Relaxed surfaces of Ir2Ni29O32 (R-3m)

Miller indices refer to the conventional cell with roughly a = 5.9 Å, c = 58.0 Å. A slab's termination, or an adsorbate's site, needn't be the most stable one. Unless it was free, the lattice is the bulk crystal's, which may come from another functional.

A (01-18) slab with O added as an adsorbate (Ir4Ni58O65, net moment 2 μB), relaxed in r2SCAN+U with the first 32 atoms held:
127
Lattice="5.9321 0 0 0.0007 23.7611 0 0 0 20.7592" pbc="T T F"
O 5.877 5.937 5.797
O 2.911 8.936 5.996
Ni 4.411 10.406 6.048
O 5.876 11.909 6.034
Ni 1.403 1.471 6.083
Ni 4.414 1.47 6.08
O 2.912 2.938 6.11
O 5.877 2.956 6.084
Ni 1.363 4.537 6.105
Ni 4.454 4.539 6.104
O 2.91 5.932 6.093
Ni 1.367 7.369 6.095
Ni 4.451 7.366 6.094
O 5.877 8.917 6.079
Ni 1.408 10.406 6.05
O 2.91 11.902 6.058
Ni 1.426 13.375 6.066
Ni 4.387 13.376 6.067
O 2.909 14.869 6.056
O 5.875 14.868 6.058
Ni 1.422 16.34 6.078
Ni 4.39 16.34 6.078
O 2.908 17.827 6.066
O 5.874 17.827 6.066
Ni 1.423 19.302 6.088
Ni 4.389 19.302 6.087
O 2.908 20.786 6.077
O 5.874 20.786 6.073
Ni 1.424 22.263 6.094
Ni 4.387 22.263 6.095
O 5.876 23.739 6.086
O 2.909 23.751 6.077
O 1.438 1.414 8.142
O 4.4 1.416 8.141
Ni 5.884 3.039 8.109
O 1.524 4.392 8.143
O 4.311 4.391 8.143
Ni 2.918 5.948 8.15
O 1.506 7.504 8.149
O 4.329 7.504 8.149
Ir 2.917 8.949 8.112
Ni 5.883 8.851 8.144
O 1.417 10.442 8.123
O 4.418 10.441 8.12
Ni 2.917 11.912 8.128
Ni 5.883 11.914 8.107
O 1.437 13.391 8.131
O 4.399 13.391 8.129
Ni 2.917 14.866 8.124
Ni 5.884 14.864 8.125
O 1.436 16.346 8.14
O 4.401 16.346 8.14
Ni 2.918 17.825 8.131
Ni 5.884 17.824 8.132
O 1.436 19.302 8.148
O 4.401 19.302 8.148
Ni 2.917 20.78 8.141
Ni 5.884 20.779 8.141
Ni 2.918 23.717 8.144
Ni 5.883 23.723 8.148
Ir 2.917 2.93 8.157
O 1.431 22.253 8.158
O 4.406 22.253 8.159
O 5.889 2.949 10.092
O 5.879 11.909 10.139
Ni 1.394 4.459 10.226
Ni 4.455 4.456 10.225
O 2.919 8.909 10.16
Ni 1.443 13.377 10.226
Ni 4.398 13.38 10.222
O 2.919 14.869 10.239
O 5.888 14.871 10.229
Ni 1.441 16.352 10.228
Ni 4.404 16.352 10.228
O 2.921 17.832 10.231
O 5.887 17.831 10.231
Ni 1.438 19.313 10.239
Ni 4.405 19.313 10.239
O 2.92 20.792 10.24
O 5.886 20.792 10.242
O 2.918 0.005 10.267
Ni 1.404 1.491 10.262
Ni 4.435 1.49 10.266
O 2.923 2.948 10.284
O 2.922 5.919 10.296
Ni 1.419 7.401 10.253
Ni 4.42 7.401 10.256
O 5.886 8.912 10.27
Ni 1.443 10.376 10.29
Ni 4.392 10.376 10.287
O 2.917 11.892 10.255
Ni 1.441 22.275 10.251
Ni 4.401 22.275 10.251
O 5.886 23.745 10.251
O 5.89 5.904 10.465
O 4.432 1.482 12.348
Ni 2.928 2.935 12.344
O 1.397 4.325 12.317
O 4.481 4.298 12.317
Ni 2.92 6.089 12.315
O 1.305 7.297 12.332
O 4.531 7.294 12.337
Ni 5.892 8.902 12.326
O 4.535 10.548 12.326
O 1.345 10.563 12.338
Ni 2.942 11.812 12.3
O 1.464 13.432 12.312
O 4.41 13.433 12.298
Ni 2.936 14.913 12.296
Ni 5.904 14.928 12.275
O 1.451 16.368 12.307
O 4.413 16.367 12.306
Ni 2.934 17.85 12.285
Ni 5.9 17.851 12.285
O 1.447 19.318 12.312
O 4.414 19.318 12.312
Ni 2.932 20.795 12.295
Ni 5.899 20.795 12.295
O 1.449 22.276 12.324
O 4.408 22.274 12.324
Ni 2.93 23.745 12.305
Ni 5.894 23.739 12.309
O 1.41 1.494 12.355
Ni 5.897 2.88 12.472
Ir 5.902 11.969 12.465
Ir 5.889 5.854 12.559
O 5.88 5.767 14.329

A (01-18) slab with O added as an adsorbate (Ir4Ni58O65, net moment 2 μB), relaxed in r2SCAN+U with the first 32 atoms held:
127
Lattice="5.9321 0 0 0.0007 23.7611 0 0 0 20.7592" pbc="T T F"
O 5.877 5.937 5.797
O 2.911 8.936 5.996
Ni 4.411 10.406 6.048
O 5.876 11.909 6.034
Ni 1.403 1.471 6.083
Ni 4.414 1.47 6.08
O 2.912 2.938 6.11
O 5.877 2.956 6.084
Ni 1.363 4.537 6.105
Ni 4.454 4.539 6.104
O 2.91 5.932 6.093
Ni 1.367 7.369 6.095
Ni 4.451 7.366 6.094
O 5.877 8.917 6.079
Ni 1.408 10.406 6.05
O 2.91 11.902 6.058
Ni 1.426 13.375 6.066
Ni 4.387 13.376 6.067
O 2.909 14.869 6.056
O 5.875 14.868 6.058
Ni 1.422 16.34 6.078
Ni 4.39 16.34 6.078
O 2.908 17.827 6.066
O 5.874 17.827 6.066
Ni 1.423 19.302 6.088
Ni 4.389 19.302 6.087
O 2.908 20.786 6.077
O 5.874 20.786 6.073
Ni 1.424 22.263 6.094
Ni 4.387 22.263 6.095
O 5.876 23.739 6.086
O 2.909 23.751 6.077
O 1.417 1.431 8.149
O 4.417 1.433 8.147
Ni 5.882 3.028 8.14
O 4.326 4.374 8.15
Ni 2.917 5.951 8.147
O 1.51 7.511 8.142
O 4.326 7.512 8.141
Ni 5.883 8.851 8.144
Ir 2.918 8.96 8.107
O 1.411 10.455 8.126
O 4.427 10.454 8.128
Ni 2.918 11.917 8.126
Ni 5.886 11.92 8.121
O 1.43 13.387 8.131
O 4.408 13.387 8.131
Ni 2.918 14.87 8.121
Ni 5.884 14.871 8.122
O 1.437 16.347 8.135
O 4.4 16.347 8.135
Ni 2.917 17.826 8.13
Ni 5.883 17.825 8.13
O 1.435 19.301 8.144
O 4.401 19.301 8.144
Ni 2.917 20.777 8.14
Ni 5.883 20.776 8.139
Ni 2.917 23.716 8.14
Ni 5.883 23.714 8.147
Ir 2.916 2.925 8.155
O 1.507 4.375 8.152
O 1.432 22.253 8.153
O 4.404 22.253 8.153
O 2.922 8.94 10.148
O 5.884 2.942 10.227
Ni 1.429 4.467 10.236
Ni 4.413 4.466 10.235
O 2.92 5.939 10.249
O 5.887 8.925 10.248
O 2.92 11.898 10.232
Ni 1.451 13.392 10.215
Ni 4.397 13.392 10.216
O 2.921 14.878 10.224
O 5.887 14.881 10.216
Ni 1.44 16.356 10.225
Ni 4.403 16.356 10.225
O 2.92 17.831 10.226
O 5.886 17.83 10.227
Ni 1.438 19.308 10.238
Ni 4.404 19.308 10.238
O 2.92 20.781 10.235
O 5.886 20.781 10.235
Ni 1.439 22.259 10.249
Ni 4.402 22.259 10.249
O 2.919 23.738 10.237
O 5.885 23.731 10.24
Ni 1.421 1.454 10.267
Ni 4.415 1.454 10.265
O 2.919 2.928 10.266
Ni 1.443 7.438 10.267
Ni 4.397 7.437 10.268
Ni 1.446 10.386 10.282
Ni 4.396 10.389 10.28
O 5.888 11.928 10.296
O 5.887 5.897 10.464
O 1.448 1.437 12.327
O 4.408 1.438 12.327
Ni 2.929 2.924 12.334
Ni 5.896 2.914 12.286
O 1.473 4.355 12.3
O 4.38 4.356 12.3
Ni 2.928 6.061 12.299
O 1.341 7.336 12.31
O 4.511 7.335 12.311
Ni 5.893 8.893 12.315
O 1.322 10.565 12.307
O 4.53 10.56 12.313
Ni 2.931 11.828 12.288
O 1.463 13.437 12.261
O 4.392 13.44 12.263
Ni 2.931 14.919 12.291
Ni 5.897 14.936 12.265
O 1.451 16.369 12.3
O 4.408 16.37 12.3
Ni 2.933 17.848 12.284
Ni 5.899 17.849 12.285
O 1.447 19.31 12.309
O 4.413 19.31 12.309
Ni 2.933 20.787 12.294
Ni 5.899 20.787 12.294
O 1.446 22.254 12.318
O 4.413 22.254 12.318
Ni 2.932 23.733 12.299
Ni 5.898 23.73 12.306
Ir 5.893 5.879 12.434
Ir 5.894 11.977 12.516
O 5.88 12.118 14.266

A (01-18) slab with O added as an adsorbate (Ir4Ni58O65), relaxed in r2SCAN+U with the first 32 atoms held:
127
Lattice="5.9321 0 0 0.0007 23.7611 0 0 0 20.7592" pbc="T T F"
O 5.877 5.937 5.797
O 2.911 8.936 5.996
Ni 4.411 10.406 6.048
O 5.876 11.909 6.034
Ni 1.403 1.471 6.083
Ni 4.414 1.47 6.08
O 2.912 2.938 6.11
O 5.877 2.956 6.084
Ni 1.363 4.537 6.105
Ni 4.454 4.539 6.104
O 2.91 5.932 6.093
Ni 1.367 7.369 6.095
Ni 4.451 7.366 6.094
O 5.877 8.917 6.079
Ni 1.408 10.406 6.05
O 2.91 11.902 6.058
Ni 1.426 13.375 6.066
Ni 4.387 13.376 6.067
O 2.909 14.869 6.056
O 5.875 14.868 6.058
Ni 1.422 16.34 6.078
Ni 4.39 16.34 6.078
O 2.908 17.827 6.066
O 5.874 17.827 6.066
Ni 1.423 19.302 6.088
Ni 4.389 19.302 6.087
O 2.908 20.786 6.077
O 5.874 20.786 6.073
Ni 1.424 22.263 6.094
Ni 4.387 22.263 6.095
O 5.876 23.739 6.086
O 2.909 23.751 6.077
O 1.417 1.432 8.15
O 4.418 1.434 8.148
Ni 5.882 3.029 8.137
O 1.507 4.374 8.146
O 4.326 4.374 8.145
Ni 2.917 5.954 8.143
O 1.506 7.507 8.142
O 4.33 7.508 8.143
Ni 5.883 8.856 8.144
Ir 2.917 8.953 8.111
O 1.418 10.445 8.122
O 4.419 10.444 8.119
Ni 2.917 11.914 8.128
Ni 5.884 11.917 8.107
O 1.438 13.392 8.13
O 4.399 13.392 8.129
Ni 2.918 14.866 8.124
Ni 5.884 14.864 8.125
O 1.436 16.346 8.139
O 4.401 16.346 8.14
Ni 2.918 17.823 8.131
Ni 5.884 17.822 8.132
O 1.436 19.301 8.146
O 4.401 19.302 8.146
Ni 2.917 20.776 8.141
Ni 5.883 20.775 8.14
Ni 2.917 23.717 8.14
Ni 5.883 23.716 8.148
Ir 2.916 2.928 8.156
O 1.432 22.254 8.154
O 4.404 22.254 8.154
O 5.88 11.913 10.139
O 5.885 2.946 10.229
Ni 1.409 4.494 10.214
Ni 4.432 4.492 10.216
O 2.919 5.945 10.247
O 2.921 8.92 10.158
Ni 1.443 13.379 10.227
Ni 4.399 13.382 10.223
O 2.92 14.869 10.24
O 5.888 14.871 10.229
Ni 1.441 16.349 10.229
Ni 4.404 16.349 10.229
O 2.921 17.828 10.23
O 5.887 17.828 10.23
Ni 1.439 19.307 10.239
Ni 4.405 19.307 10.239
O 2.92 20.784 10.237
O 5.886 20.784 10.237
Ni 1.439 22.263 10.249
Ni 4.403 22.263 10.25
O 2.919 23.746 10.24
O 5.885 23.739 10.244
Ni 1.424 1.464 10.264
Ni 4.413 1.464 10.262
O 2.92 2.945 10.274
Ni 1.422 7.415 10.255
Ni 4.417 7.415 10.254
O 5.889 8.922 10.269
Ni 1.445 10.382 10.292
Ni 4.394 10.382 10.288
O 2.918 11.896 10.256
O 5.889 5.919 10.451
O 1.449 1.456 12.328
O 4.406 1.456 12.328
Ni 2.927 2.932 12.338
Ni 5.895 2.911 12.281
O 1.461 4.403 12.284
O 4.389 4.398 12.282
Ni 2.923 6.022 12.296
O 1.314 7.298 12.326
O 4.527 7.299 12.329
Ni 5.89 8.895 12.325
O 4.54 10.549 12.327
O 1.352 10.57 12.34
Ni 2.948 11.814 12.302
O 1.462 13.437 12.313
O 4.408 13.43 12.298
Ni 2.937 14.911 12.298
Ni 5.905 14.927 12.276
O 1.452 16.367 12.307
O 4.414 16.365 12.307
Ni 2.935 17.846 12.285
Ni 5.901 17.848 12.286
O 1.448 19.312 12.311
O 4.414 19.312 12.311
Ni 2.933 20.789 12.295
Ni 5.9 20.789 12.294
O 1.447 22.263 12.318
O 4.413 22.263 12.318
Ni 2.932 23.739 12.299
Ni 5.898 23.736 12.307
Ir 5.905 11.968 12.466
Ir 5.888 5.874 12.553
O 5.879 5.742 14.319
